Relaxed structures from a DFT study of these cases:
- bis(ethylcyclopentadienyl)ruthenium adsorbed on a full inhibitor layer of butanoic acid (bound by nPrCOOH + OH* → C4H7O2* + H2O; 3.4 per nm²) on amorphous SiO2 with 4.1 OH per nm²
- the reaction [C4H7O2]* + Ru(EtCp)2 → EtCp* + [C4H7O2]Ru(EtCp) (Ru(EtCp)2 = bis(ethylcyclopentadienyl)ruthenium) at a full inhibitor layer of butanoic acid (bound by nPrCOOH + OH* → C4H7O2* + H2O; 3.4 per nm²) on amorphous SiO2 with 4.1 OH per nm²
- the reaction O-H* + Ru(EtCp)2 → O-Ru(EtCp)* + EtCpH (Ru(EtCp)2 = bis(ethylcyclopentadienyl)ruthenium) at a full inhibitor layer of butanoic acid (bound by nPrCOOH + OH* → C4H7O2* + H2O; 3.4 per nm²) on amorphous SiO2 with 4.1 OH per nm²
- bis(ethylcyclopentadienyl)ruthenium adsorbed on a full inhibitor layer of butanoic acid (bound by nPrCOOH + OH* → C4H7O2* + H2O; 3.4 per nm²), less one molecule per cell, on amorphous SiO2 with 4.1 OH per nm²
- the reaction O-H* + Ru(EtCp)2 → O-Ru(EtCp)* + EtCpH (Ru(EtCp)2 = bis(ethylcyclopentadienyl)ruthenium) at a full inhibitor layer of butanoic acid (bound by nPrCOOH + OH* → C4H7O2* + H2O; 3.4 per nm²), less one molecule per cell, on amorphous SiO2 with 4.1 OH per nm²
- the reaction [C4H7O2]* + Ru(EtCp)2 → EtCp* + [C4H7O2]Ru(EtCp) (Ru(EtCp)2 = bis(ethylcyclopentadienyl)ruthenium) at a full inhibitor layer of butanoic acid (bound by nPrCOOH + OH* → C4H7O2* + H2O; 3.4 per nm²), less one molecule per cell, on amorphous SiO2 with 4.1 OH per nm²

They can include metastable forms and reference structures, such as a clean host or a free molecule. Learned potentials proposed many of the starting structures, and made any amorphous part.

A slab (C30H54O64RuSi29), relaxed in r2SCAN+rVV10 with the first 34 atoms held:
178
Lattice="12.0481 0 0 -0.1842 12.0409 0 0 0 30" pbc="T T F"
H 6.495 8.504 6
H 1.397 2.37 6.221
H 5.891 4.253 6.189
H 11.44 11.547 6.235
O 0.269 11.591 6.618
O 0.771 2.226 6.933
O 8.161 3.645 7.092
H 10.633 4.226 7.212
Si 6.606 3.958 7.436
Si 6.571 8.685 7.449
Si 0.771 0.764 7.654
O 7.192 10.182 7.744
H 2.94 4.14 7.884
Si 9.444 3.98 8.027
O 5.941 2.668 8.148
O 7.549 7.546 8.092
O 5.076 8.57 8.086
O 2.237 0.405 8.21
O 6.488 5.182 8.481
O 9.145 0.083 8.704
O 11.695 0.874 8.784
O 9.067 5.368 8.81
O 3.884 10.753 8.875
O 9.703 2.679 8.951
Si 7.654 6.183 8.968
Si 7.948 10.878 9.001
Si 3.326 0.06 9.346
Si 10.2 1.178 9.301
Si 4.285 9.267 9.312
O 8.806 9.659 9.647
O 2.968 8.441 9.835
O 6.863 11.426 10.101
O 5.329 9.28 10.562
O 2.308 11.819 10.685
Si 3.011 4.291 9.33
O 3.034 5.889 9.459
O 4.473 1.159 9.654
Si 5.364 2.51 9.667
O 4.372 3.734 9.992
O 1.786 3.614 10.153
O 7.314 6.442 10.528
Si 2.864 7.02 10.564
O 6.526 2.62 10.799
O 10.337 1.102 10.905
Si 9.178 9.465 11.222
O 1.413 6.791 11.259
O 10.662 9.987 11.497
O 11.718 3.286 11.576
O 4.127 7.038 11.595
Si 1.287 3.313 11.668
Si 7.1 11.493 11.709
O 9.023 3.171 11.757
O 8.996 7.951 11.755
Si 10.433 2.367 11.925
Si 4.968 8.409 11.919
Si 7.582 2.452 12.025
Si 7.657 7.062 11.974
Si 1.97 0.29 12.122
O 7.921 0.871 12.086
O 8.153 10.35 12.089
O 1.945 1.924 12.209
O 0.278 11.82 12.276
O 6.399 7.95 12.518
O 1.711 4.576 12.642
Si 1.186 6.118 12.713
O 5.838 11.293 12.708
Si 11.389 10.631 12.788
O 3.98 9.266 12.866
O 7.93 5.923 13.085
O 2.72 11.606 13.226
O 11.718 6.127 13.305
O 0.224 9.384 13.34
O 10.714 1.815 13.414
O 7.066 2.863 13.499
O 1.917 7.183 13.718
O 10.29 11.247 13.833
Si 3.337 10.299 13.943
H 5.454 5.48 14.311
Si 1.134 8.501 14.329
Si 5.877 11.403 14.346
Si 10.178 0.698 14.441
O 9.311 4.165 14.472
Si 8.592 5.611 14.522
H 4.029 7.466 14.741
O 6.137 0.871 14.816
O 8.672 1.074 14.834
Si 11.316 6.502 14.842
O 7.127 10.445 14.831
Si 7.303 2.016 14.916
O 9.736 6.726 14.879
H 5.732 7.848 14.883
O 2.292 9.468 14.88
O 4.509 10.781 14.93
H 10.017 4.014 15.112
O 0.697 11.952 15.21
C 5.212 5.798 15.327
C 4.91 7.312 15.363
O 0.075 7.817 15.376
H 9.259 9.329 15.504
H 4.341 5.242 15.678
H 7.954 8.213 15.722
O 11.645 5.206 15.804
O 7.578 5.816 15.769
O 10.984 0.793 15.889
C 0.182 0.323 16.106
C 7.423 10.16 16.124
O 7.15 2.916 16.194
C 8.444 9.072 16.188
C 6.339 5.557 16.274
H 1.85 6.463 16.477
H 4.801 0.75 16.588
C 0.622 4.721 16.573
O 0.717 3.536 16.73
H 4.302 8.896 16.703
H 9.346 2.944 16.766
C 4.675 7.873 16.76
H 4.297 3.37 17.021
O 6.874 10.7 17.053
C 1.491 5.753 17.226
H 2.392 11.661 17.242
H 3.951 7.269 17.31
H 5.592 7.885 17.353
H 10.878 9.669 17.392
C 0.585 0.363 17.547
H 8.88 0.399 17.461
C 4.885 1.263 17.528
O 6.205 5.381 17.453
H 9.34 7.687 17.529
H 2.354 5.235 17.649
C 8.948 8.707 17.573
H 1.213 10.421 17.588
H 0.891 1.396 17.752
C 9.463 2.592 17.789
C 4.585 2.651 17.772
H 8.663 5.372 17.854
H 11.874 6.955 17.902
C 1.526 11.431 17.867
C 8.738 1.295 18.041
H 10.542 2.538 18.004
C 10.027 9.653 18.081
H 11.748 0.18 18.162
Ru 6.733 2.212 18.199
H 1.898 8.331 18.198
H 9.647 10.673 18.173
C 0.732 6.512 18.325
H 8.103 8.688 18.266
C 5.307 0.693 18.754
C 8.746 3.476 18.777
C 8.966 4.947 18.814
H 10.054 5.107 18.882
C 1.59 7.601 18.949
H 5.429 11.709 18.893
C 4.802 2.945 19.133
H 0.411 5.797 19.089
H 10.399 9.348 19.062
H 4.579 5.05 19.157
C 1.909 11.475 19.338
C 8.244 1.303 19.367
H 2.496 7.185 19.396
H 2.442 0.431 19.621
H 2.323 3.975 19.639
H 2.712 10.769 19.559
C 5.284 1.733 19.739
H 1.042 8.132 19.729
C 8.213 2.68 19.791
C 4.476 4.212 19.848
H 7.183 5.547 19.859
C 8.262 5.68 19.943
H 8.47 6.75 19.898
H 7.957 0.448 19.962
H 1.056 11.224 19.976
C 3.058 4.151 20.428
H 7.816 3.034 20.732
H 5.194 4.375 20.657
H 5.552 1.628 20.782
H 2.803 5.082 20.937
H 8.586 5.32 20.923
H 2.964 3.335 21.148

A slab (C23H44O64RuSi29), relaxed in r2SCAN+rVV10 with the first 34 atoms held:
161
Lattice="12.0481 0 0 -0.1842 12.0409 0 0 0 30" pbc="T T F"
H 6.495 8.504 6
H 1.397 2.37 6.221
H 5.891 4.253 6.189
H 11.44 11.547 6.235
O 0.269 11.591 6.618
O 0.771 2.226 6.933
O 8.161 3.645 7.092
H 10.633 4.226 7.212
Si 6.606 3.958 7.436
Si 6.571 8.685 7.449
Si 0.771 0.764 7.654
O 7.192 10.182 7.744
H 2.94 4.14 7.884
Si 9.444 3.98 8.027
O 5.941 2.668 8.148
O 7.549 7.546 8.092
O 5.076 8.57 8.086
O 2.237 0.405 8.21
O 6.488 5.182 8.481
O 9.145 0.083 8.704
O 11.695 0.874 8.784
O 9.067 5.368 8.81
O 3.884 10.753 8.875
O 9.703 2.679 8.951
Si 7.654 6.183 8.968
Si 7.948 10.878 9.001
Si 3.326 0.06 9.346
Si 10.2 1.178 9.301
Si 4.285 9.267 9.312
O 8.806 9.659 9.647
O 2.968 8.441 9.835
O 6.863 11.426 10.101
O 5.329 9.28 10.562
O 2.308 11.819 10.685
Si 3.004 4.296 9.332
O 3.006 5.893 9.472
O 4.472 1.163 9.658
Si 5.36 2.516 9.663
O 4.371 3.742 9.988
O 1.789 3.611 10.161
O 7.319 6.452 10.524
Si 2.855 7.026 10.579
O 6.535 2.64 10.781
O 10.342 1.104 10.904
Si 9.196 9.483 11.215
O 1.414 6.81 11.3
O 10.676 10.026 11.472
O 11.732 3.276 11.584
O 4.135 7.035 11.59
Si 1.3 3.317 11.681
O 9.023 7.968 11.73
Si 7.107 11.485 11.711
O 9.04 3.18 11.777
Si 10.447 2.362 11.929
Si 4.984 8.397 11.922
O 7.937 0.869 12.032
Si 7.599 2.446 11.99
Si 7.689 7.075 11.961
Si 1.996 0.302 12.128
O 8.169 10.353 12.097
O 1.979 1.935 12.216
O 0.3 11.847 12.282
O 6.417 7.939 12.523
O 1.701 4.585 12.654
O 5.872 11.291 12.749
Si 1.172 6.123 12.75
Si 11.43 10.633 12.764
O 4.007 9.242 12.895
O 8.047 5.939 13.044
O 2.755 11.603 13.216
O 11.702 6.146 13.346
O 0.285 9.378 13.255
O 10.704 1.813 13.42
O 7.073 2.791 13.477
O 1.921 7.174 13.764
Si 3.345 10.29 13.947
O 10.365 11.223 13.857
Si 1.136 8.515 14.315
Si 10.216 0.673 14.441
Si 5.876 11.368 14.388
Si 8.507 5.808 14.586
O 8.663 0.937 14.752
Si 7.332 1.892 14.839
O 6.103 0.84 14.883
Si 11.289 6.559 14.878
O 9.713 6.856 14.9
O 2.27 9.5 14.881
O 7.12 10.417 14.91
O 9.012 4.375 15.022
O 4.507 10.747 14.957
H 4.69 5.556 15.112
O 0.917 0.129 15.206
H 5.244 7.969 15.295
O 7.182 6.359 15.437
O 0.043 7.904 15.357
H 8.405 3.812 15.609
H 9.312 9.451 15.719
H 3.604 7.622 15.778
O 10.963 0.846 15.911
O 11.684 5.335 15.88
C 0.21 0.512 16.109
O 7.371 2.838 16.106
C 4.947 5.99 16.085
C 4.644 7.494 16.074
H 8.032 8.365 16.14
C 7.471 10.352 16.222
C 6.4 5.742 16.317
C 8.507 9.299 16.447
O 1.056 3.812 16.642
C 0.701 4.96 16.636
H 1.79 6.771 16.782
H 4.38 5.466 16.855
H 4.861 0.731 17.065
O 6.951 11.041 17.065
O 6.878 5.086 17.236
H 2.469 11.991 17.207
H 3.381 2.98 17.443
C 4.893 8.161 17.418
H 4.662 9.227 17.37
C 0.654 0.653 17.531
C 1.336 6.043 17.463
H 10.922 10.192 17.51
H 1.337 10.734 17.623
H 0.949 1.701 17.657
H 5.937 8.065 17.731
Ru 6.197 3.117 17.761
H 11.608 7.213 17.82
C 4.962 1.432 17.878
C 9.029 9.217 17.87
C 1.628 11.762 17.864
H 2.139 5.575 18.032
H 9.476 8.229 18.019
H 9.627 11.293 17.995
C 4.195 2.639 18.072
H 11.846 0.494 18.19
H 4.275 7.712 18.201
C 10.053 10.302 18.167
C 0.377 6.778 18.4
H 1.54 8.602 18.474
H 8.188 9.292 18.565
C 5.946 1.373 18.905
H 6.704 0.611 18.997
H 3.99 5.319 19.083
H -0.071 6.061 19.095
C 4.683 3.311 19.249
C 1.103 7.876 19.164
H 10.407 10.258 19.199
C 2.044 11.86 19.323
H 2.891 11.205 19.536
H 2.53 0.838 19.578
C 5.776 2.537 19.742
H 1.914 7.466 19.771
H 0.425 8.413 19.83
H 2.056 3.894 19.852
C 4.124 4.556 19.856
H 1.222 11.577 19.987
H 6.39 2.802 20.591
C 2.789 4.294 20.557
H 4.85 4.968 20.562
H 2.382 5.21 20.99
H 2.909 3.563 21.358

A slab (C16H36O64Si29), relaxed in r2SCAN+rVV10 with the first 34 atoms held:
145
Lattice="12.0481 0 0 -0.1842 12.0409 0 0 0 30" pbc="T T F"
H 6.495 8.504 6
H 1.397 2.37 6.221
H 5.891 4.253 6.189
H 11.44 11.547 6.235
O 0.269 11.591 6.618
O 0.771 2.226 6.933
O 8.161 3.645 7.092
H 10.633 4.226 7.212
Si 6.606 3.958 7.436
Si 6.571 8.685 7.449
Si 0.771 0.764 7.654
O 7.192 10.182 7.744
H 2.94 4.14 7.884
Si 9.444 3.98 8.027
O 5.941 2.668 8.148
O 7.549 7.546 8.092
O 5.076 8.57 8.086
O 2.237 0.405 8.21
O 6.488 5.182 8.481
O 9.145 0.083 8.704
O 11.695 0.874 8.784
O 9.067 5.368 8.81
O 3.884 10.753 8.875
O 9.703 2.679 8.951
Si 7.654 6.183 8.968
Si 7.948 10.878 9.001
Si 3.326 0.06 9.346
Si 10.2 1.178 9.301
Si 4.285 9.267 9.312
O 8.806 9.659 9.647
O 2.968 8.441 9.835
O 6.863 11.426 10.101
O 5.329 9.28 10.562
O 2.308 11.819 10.685
Si 3.008 4.301 9.332
O 2.991 5.895 9.476
O 4.466 1.168 9.658
Si 5.356 2.518 9.662
O 4.382 3.755 9.983
O 1.806 3.592 10.159
O 7.3 6.45 10.518
Si 2.841 7.028 10.588
O 6.52 2.62 10.797
O 10.335 1.1 10.902
Si 9.204 9.475 11.218
O 1.405 6.797 11.314
O 11.733 3.281 11.548
O 10.681 10.014 11.514
O 4.13 7.036 11.587
O 9.027 3.194 11.721
Si 1.302 3.318 11.676
O 9.007 7.957 11.718
Si 7.112 11.479 11.714
Si 10.438 2.387 11.889
Si 4.972 8.402 11.917
Si 7.603 2.449 11.987
Si 7.663 7.08 11.953
Si 1.999 0.292 12.132
O 7.93 0.869 12.08
O 8.181 10.356 12.091
O 1.965 1.929 12.229
O 0.303 11.847 12.327
O 6.406 7.959 12.519
O 1.697 4.577 12.655
Si 1.174 6.122 12.78
Si 11.42 10.635 12.816
O 5.885 11.261 12.751
O 3.995 9.252 12.876
O 7.959 5.936 13.049
O 2.765 11.61 13.23
O 0.272 9.388 13.322
O 10.658 1.872 13.39
O 11.719 6.113 13.408
O 7.138 2.826 13.494
O 1.931 7.188 13.757
O 10.324 11.289 13.853
Si 3.361 10.287 13.956
Si 1.152 8.51 14.36
Si 5.92 11.334 14.395
Si 10.25 0.74 14.454
Si 8.416 5.991 14.601
O 9.672 7.006 14.75
O 6.16 0.828 14.844
Si 7.35 1.906 14.835
O 8.744 1.066 14.934
Si 11.227 6.619 14.892
O 2.321 9.472 14.893
O 7.206 10.441 14.913
O 4.545 10.727 14.948
H 4.734 7.749 15.109
O 8.924 4.592 15.171
O 0.694 11.721 15.245
O 7.175 6.71 15.446
O 0.065 7.892 15.396
H 3.134 1.159 15.522
H 8.346 3.982 15.678
C 0.473 0.663 15.813
O 11.213 1.037 15.768
O 5.731 5.02 15.765
C 5.969 6.212 15.761
H 9.46 9.739 15.829
O 11.541 5.37 15.932
O 7.252 2.859 16.143
H 6.555 3.55 16.097
H 3.278 5.95 16.121
C 4.962 7.274 16.072
H 1.173 2.601 16.211
C 7.499 10.426 16.256
H 8.352 8.538 16.406
C 2.81 1.208 16.565
C 1.338 1.592 16.607
C 8.68 9.568 16.579
C 3.696 6.752 16.735
H 2.963 7.562 16.741
H 5.448 8.054 16.667
H 3.638 3.189 16.895
H 2.932 0.197 16.962
O 6.818 11.03 17.044
C 10.952 5.38 17.159
H 4.731 1.863 17.306
C 3.689 2.186 17.33
H 10.787 3.305 17.314
O 10.293 6.318 17.537
H 0.95 1.614 17.632
H 10.854 11.055 17.591
H 0.241 3.949 17.919
C 11.207 4.117 17.919
H 9.338 11.909 17.903
C 9.191 9.742 18.001
H 4.647 5.444 18.187
C 3.928 6.263 18.159
H 9.843 8.897 18.228
C 9.945 11.049 18.198
H 3.388 2.26 18.379
H 2.998 5.904 18.605
H 8.343 9.69 18.688
H 4.306 7.069 18.792
H 10.238 11.187 19.24
C 10.65 4.129 19.334
H 9.603 4.441 19.3
H 10.662 3.105 19.717
H 11.42 6.07 19.911
H 0.431 4.719 20.337
C 11.436 5.04 20.268
H 11.018 5.028 21.275

A slab (C30H54O64RuSi29), relaxed in r2SCAN+rVV10 with the first 34 atoms held:
178
Lattice="12.0481 0 0 -0.1842 12.0409 0 0 0 30" pbc="T T F"
H 6.495 8.504 6
H 1.397 2.37 6.221
H 5.891 4.253 6.189
H 11.44 11.547 6.236
O 0.269 11.591 6.618
O 0.771 2.226 6.933
O 8.161 3.645 7.092
H 10.633 4.226 7.212
Si 6.606 3.958 7.436
Si 6.571 8.685 7.449
Si 0.771 0.764 7.654
O 7.192 10.182 7.744
H 2.94 4.14 7.884
Si 9.444 3.98 8.027
O 5.941 2.668 8.148
O 7.549 7.546 8.092
O 5.076 8.57 8.086
O 2.237 0.405 8.21
O 6.488 5.182 8.481
O 9.145 0.083 8.704
O 11.695 0.874 8.784
O 9.067 5.368 8.81
O 3.884 10.753 8.875
O 9.703 2.679 8.951
Si 7.654 6.183 8.968
Si 7.948 10.878 9.001
Si 3.326 0.06 9.346
Si 10.2 1.178 9.301
Si 4.285 9.267 9.312
O 8.806 9.659 9.647
O 2.968 8.441 9.835
O 6.863 11.426 10.101
O 5.329 9.28 10.562
O 2.308 11.819 10.685
Si 3.016 4.297 9.32
O 3.04 5.889 9.472
O 4.477 1.158 9.662
Si 5.366 2.512 9.677
O 4.37 3.733 9.996
O 1.775 3.591 10.088
O 7.296 6.432 10.54
Si 2.85 7.026 10.57
O 10.325 1.089 10.902
O 6.498 2.626 10.856
O 1.386 6.819 11.231
Si 9.192 9.424 11.205
O 10.705 9.897 11.421
O 11.681 3.315 11.482
Si 1.246 3.335 11.596
O 4.11 7.051 11.606
O 9.021 3.178 11.737
O 8.958 7.927 11.748
Si 7.125 11.457 11.717
Si 10.434 2.38 11.885
Si 4.932 8.434 11.92
Si 7.603 2.439 12.039
Si 7.595 7.076 12
Si 1.949 0.301 12.102
O 7.907 0.855 12.093
O 1.859 1.927 12.148
O 8.223 10.359 12.083
O 0.281 11.779 12.272
O 1.677 4.595 12.548
O 6.366 8.026 12.527
Si 1.15 6.136 12.685
Si 11.422 10.533 12.713
O 3.919 9.317 12.818
O 5.917 11.189 12.771
O 7.765 6.02 13.206
O 11.681 6.141 13.247
O 0.273 9.322 13.274
O 2.668 11.672 13.276
O 10.737 1.842 13.369
H 3.372 2.983 13.521
O 7.256 2.8 13.587
O 1.933 7.167 13.684
O 10.337 11.201 13.729
Si 3.3 10.321 13.925
H 5.361 4.139 14.114
Si 1.134 8.457 14.336
Si 10.367 0.639 14.374
Si 5.906 11.324 14.407
C 3.541 3.045 14.593
H 4.06 5.119 14.732
O 9.67 6.954 14.719
O 6.229 0.818 14.814
C 4.548 4.148 14.846
Si 8.235 6.137 14.779
Si 11.203 6.533 14.768
O 8.87 0.95 14.875
Si 7.492 1.82 14.887
H 3.958 2.085 14.908
H 4.873 6.83 14.909
O 2.262 9.49 14.859
O 4.484 10.779 14.915
H 1.429 2.65 15.002
H 1.892 4.338 15.131
O 7.162 10.479 15.076
C 2.234 3.319 15.32
O 8.66 4.689 15.336
O 0.077 7.756 15.34
H 4.585 8.488 15.383
H 7.663 8.264 15.53
O 11.468 0.772 15.601
O 11.491 5.159 15.635
C 4.743 7.479 15.775
H 8.045 4.193 15.903
H 2.687 6.813 15.99
C 7.384 7.298 15.99
H 2.07 0.754 16.069
O 11.817 10.675 16.1
H 9.485 10.76 16.114
C 5.2 4.079 16.211
C 0.024 11.847 16.173
O 7.485 2.54 16.33
H 2.37 3.211 16.397
O 6.08 4.99 16.433
C 7.395 10.698 16.421
C 6.002 7.516 16.546
C 3.536 7.071 16.62
H 8.913 9.276 16.742
H 6.6 2.609 16.762
H 11.95 3.035 16.762
C 8.785 10.356 16.843
C 1.405 0.386 16.861
O 4.951 3.128 16.971
C 11.269 5.025 16.963
H 10.256 3.22 17.12
O 6.528 11.133 17.133
H 3.777 6.198 17.231
H 2.206 10.555 17.187
H 9.222 6.949 17.325
C 8.152 7.094 17.289
H 3.223 7.877 17.286
H 1.096 1.285 17.403
C 11.254 3.591 17.391
H 4.096 0.341 17.5
O 11.088 5.973 17.687
H 10.152 0.698 17.786
C 1.967 11.453 17.759
C 6.083 7.889 17.879
H 8.432 0.748 18.159
C 3.423 0.046 18.307
Ru 6.777 5.726 18.349
C 7.435 7.708 18.346
C 9.112 10.8 18.262
C 9.377 0.272 18.426
H 5.258 8.269 18.464
H 10.064 10.34 18.541
H 1.308 11.134 18.573
H 1.649 3.218 18.686
H 3.198 0.944 18.891
H 8.392 3.399 18.945
C 11.539 3.403 18.874
H 8.351 10.404 18.939
H 5.716 3.017 19.006
H 1.092 4.856 19.039
H 3.782 11.393 18.951
H 11.363 2.356 19.132
C 0.914 3.8 19.25
H 7.838 8.096 19.269
C 7.663 4.062 19.387
H 9.609 0.538 19.46
C 6.246 3.835 19.465
H 10.826 3.995 19.454
H 3.601 4.523 19.658
C 5.626 4.914 20.124
C 7.932 5.299 20.055
H 8.906 5.747 20.188
H 1.104 3.632 20.311
C 4.171 5.054 20.424
H 3.885 6.108 20.361
C 6.67 5.837 20.48
H 6.523 6.768 21.01
C 3.821 4.505 21.81
H 4.05 3.44 21.873
H 2.76 4.641 22.024
H 4.392 5.016 22.588

A slab (C19H38O62Si29), relaxed in r2SCAN+rVV10 with the first 34 atoms held:
148
Lattice="12.0481 0 0 -0.1842 12.0409 0 0 0 30" pbc="T T F"
H 6.495 8.504 6
H 1.397 2.37 6.221
H 5.891 4.253 6.189
H 11.44 11.547 6.235
O 0.269 11.591 6.618
O 0.771 2.226 6.933
O 8.161 3.645 7.092
H 10.633 4.226 7.212
Si 6.606 3.958 7.436
Si 6.571 8.685 7.449
Si 0.771 0.764 7.654
O 7.192 10.182 7.744
H 2.94 4.14 7.884
Si 9.444 3.98 8.027
O 5.941 2.668 8.148
O 7.549 7.546 8.092
O 5.076 8.57 8.086
O 2.237 0.405 8.21
O 6.488 5.182 8.481
O 9.145 0.083 8.704
O 11.695 0.874 8.784
O 9.067 5.368 8.81
O 3.884 10.753 8.875
O 9.703 2.679 8.951
Si 7.654 6.183 8.968
Si 7.948 10.878 9.001
Si 3.326 0.06 9.346
Si 10.2 1.178 9.301
Si 4.285 9.267 9.312
O 8.806 9.659 9.647
O 2.968 8.441 9.835
O 6.863 11.426 10.101
O 5.329 9.28 10.562
O 2.308 11.819 10.685
Si 3.003 4.3 9.329
O 2.991 5.893 9.474
O 4.466 1.167 9.659
Si 5.355 2.519 9.665
O 4.373 3.75 9.986
O 1.793 3.593 10.146
O 7.304 6.454 10.52
Si 2.843 7.028 10.583
O 6.507 2.624 10.815
O 10.324 1.091 10.903
Si 9.21 9.465 11.208
O 1.4 6.821 11.293
O 11.71 3.269 11.526
O 10.701 9.994 11.452
O 4.135 7.028 11.58
O 9.016 3.181 11.745
Si 1.274 3.323 11.658
O 9.012 7.954 11.724
Si 7.117 11.469 11.714
Si 10.427 2.372 11.9
Si 4.974 8.396 11.912
Si 7.59 2.44 12.006
Si 7.67 7.073 11.961
Si 2.004 0.303 12.13
O 7.922 0.862 12.08
O 8.2 10.357 12.086
O 1.957 1.941 12.217
O 0.313 11.847 12.342
O 6.408 7.96 12.521
O 1.64 4.596 12.626
Si 1.13 6.148 12.751
O 3.977 9.255 12.845
Si 11.43 10.605 12.757
O 5.895 11.245 12.758
O 7.959 5.931 13.053
O 11.656 6.184 13.32
O 0.291 9.378 13.278
O 2.741 11.626 13.264
O 10.679 1.851 13.396
O 7.124 2.793 13.522
H 5.596 4.992 13.659
H 3.543 3.688 13.831
O 1.901 7.177 13.757
O 10.333 11.252 13.782
Si 3.358 10.275 13.94
H 4.339 6.048 14.238
Si 10.276 0.684 14.424
Si 1.129 8.509 14.359
Si 5.929 11.308 14.403
C 4.949 5.18 14.521
Si 8.382 5.909 14.632
Si 7.384 1.86 14.849
C 4.044 3.976 14.752
Si 11.2 6.615 14.842
O 9.63 6.959 14.81
O 6.179 0.797 14.876
O 8.767 1.004 14.892
O 2.304 9.478 14.875
O 7.223 10.422 14.913
O 4.546 10.703 14.934
O 8.995 4.475 15.032
H 4.611 3.109 15.1
H 6.683 7.461 15.269
O 0.019 7.892 15.364
H 3.272 4.191 15.496
O 11.256 0.88 15.733
H 8.506 3.922 15.671
C 5.784 5.53 15.707
C 6.945 6.481 15.695
O 11.603 5.312 15.774
H 9.623 10.292 15.999
O 0.061 10.936 15.977
H 8.81 8.783 16.077
C 0.23 0.082 16.162
H 1.611 1.662 16.191
O 7.39 2.754 16.201
C 7.53 10.434 16.257
H 6.672 3.397 16.36
C 8.834 9.768 16.55
H 2.595 11.403 16.546
C 1.289 0.866 16.875
H 3.989 1.521 16.955
C 5.641 5.07 16.983
C 11.166 5.224 17.056
C 7.394 6.529 17.119
O 6.782 10.935 17.054
H 10.637 3.217 17.165
H 0.305 3.496 17.235
C 2.468 0.031 17.347
H 4.876 4.378 17.316
H 8.242 7.094 17.474
C 11.399 3.86 17.624
O 10.631 6.149 17.614
H 0.805 1.386 17.709
C 3.641 0.897 17.784
C 6.636 5.677 17.844
C 9.158 9.684 18.036
H 4.484 0.284 18.103
H 9.955 8.948 18.166
H 1.959 11.423 18.165
H 10.526 11.351 18.195
H 8.829 11.789 18.453
H 3.363 1.557 18.61
H 8.28 9.306 18.568
C 9.582 11.021 18.633
H 6.752 5.467 18.898
C 11.345 3.802 19.142
H 11.298 2.753 19.449
H 1.432 4.019 19.442
H 10.421 4.273 19.484
H 0.536 5.54 19.518
H 9.728 10.941 19.711
C 0.5 4.481 19.781
H 0.469 4.408 20.869

A molecule (C11H16O2Ru), relaxed in r2SCAN+rVV10:
30
C11H16O2Ru
C -2.869 1.149 -4.027
C -2.348 1.14 -2.597
C -0.926 0.612 -2.511
C -0.364 0.586 -1.109
O 0.886 0.128 -1.062
O -0.983 0.941 -0.13
H -3.891 1.53 -4.075
H -2.249 1.779 -4.67
H -2.869 0.144 -4.454
H -2.993 0.529 -1.961
H -2.38 2.146 -2.173
H -0.855 -0.405 -2.913
H -0.243 1.208 -3.128
Ru 2.083 -0.194 0.428
C 1.914 0.864 2.2
C 1.282 -0.424 2.334
C -0.159 -0.665 2.636
C -0.727 -1.913 1.974
C 2.319 -1.409 2.131
C 3.56 -0.743 1.913
C 3.311 0.657 1.931
H 1.408 1.817 2.265
H -0.271 -0.737 3.726
H -0.723 0.21 2.309
H -0.224 -2.82 2.315
H -0.619 -1.847 0.89
H -1.788 -2.016 2.202
H 2.173 -2.479 2.118
H 4.505 -1.216 1.695
H 4.041 1.43 1.742

A molecule (C11H16O2Ru), relaxed in r2SCAN+rVV10:
30
C11H16O2Ru
C -2.022 0.77 -2.831
C -0.982 -0.085 -3.545
C 0.444 0.358 -3.229
C 0.805 0.186 -1.785
O 1.551 1.03 -1.193
O 0.378 -0.819 -1.126
H -3.035 0.447 -3.075
H -1.904 0.702 -1.748
H -1.927 1.821 -3.114
H -1.132 -0.031 -4.626
H -1.099 -1.131 -3.256
H 1.163 -0.241 -3.8
H 0.616 1.402 -3.498
Ru 1.426 -0.125 0.602
C 1.541 0.974 2.381
C 0.482 -0.012 2.454
C -0.968 0.288 2.638
C -1.894 -0.732 1.984
C 1.093 -1.306 2.333
C 2.49 -1.109 2.121
C 2.776 0.3 2.18
H 1.398 2.044 2.426
H -1.179 0.347 3.713
H -1.165 1.285 2.234
H -1.791 -1.715 2.445
H -1.664 -0.834 0.922
H -2.936 -0.428 2.086
H 0.58 -2.255 2.323
H 3.213 -1.889 1.93
H 3.744 0.758 2.051

A molecule (C11H16O2Ru), relaxed in r2SCAN+rVV10:
30
C11H16O2Ru
C -0.305 0.206 -5.198
C 0.247 0.39 -3.791
C -0.447 -0.52 -2.789
C 0.038 -0.391 -1.378
O -0.448 -1.14 -0.467
O 0.927 0.459 -1.058
H 0.199 0.861 -5.909
H -0.174 -0.822 -5.542
H -1.373 0.432 -5.235
H 0.134 1.428 -3.471
H 1.321 0.187 -3.775
H -1.527 -0.335 -2.768
H -0.346 -1.574 -3.067
Ru 0.889 -0.28 0.952
C 1.394 1.11 2.439
C 0.236 0.332 2.832
C -1.122 0.885 3.112
C -2.257 -0.083 2.797
C 0.65 -1.04 2.918
C 2.017 -1.107 2.517
C 2.49 0.225 2.249
H 1.4 2.177 2.275
H -1.166 1.18 4.168
H -1.242 1.806 2.534
H -2.216 -0.965 3.438
H -2.198 -0.418 1.76
H -3.225 0.394 2.954
H 0.021 -1.881 3.165
H 2.6 -2.011 2.416
H 3.482 0.494 1.92
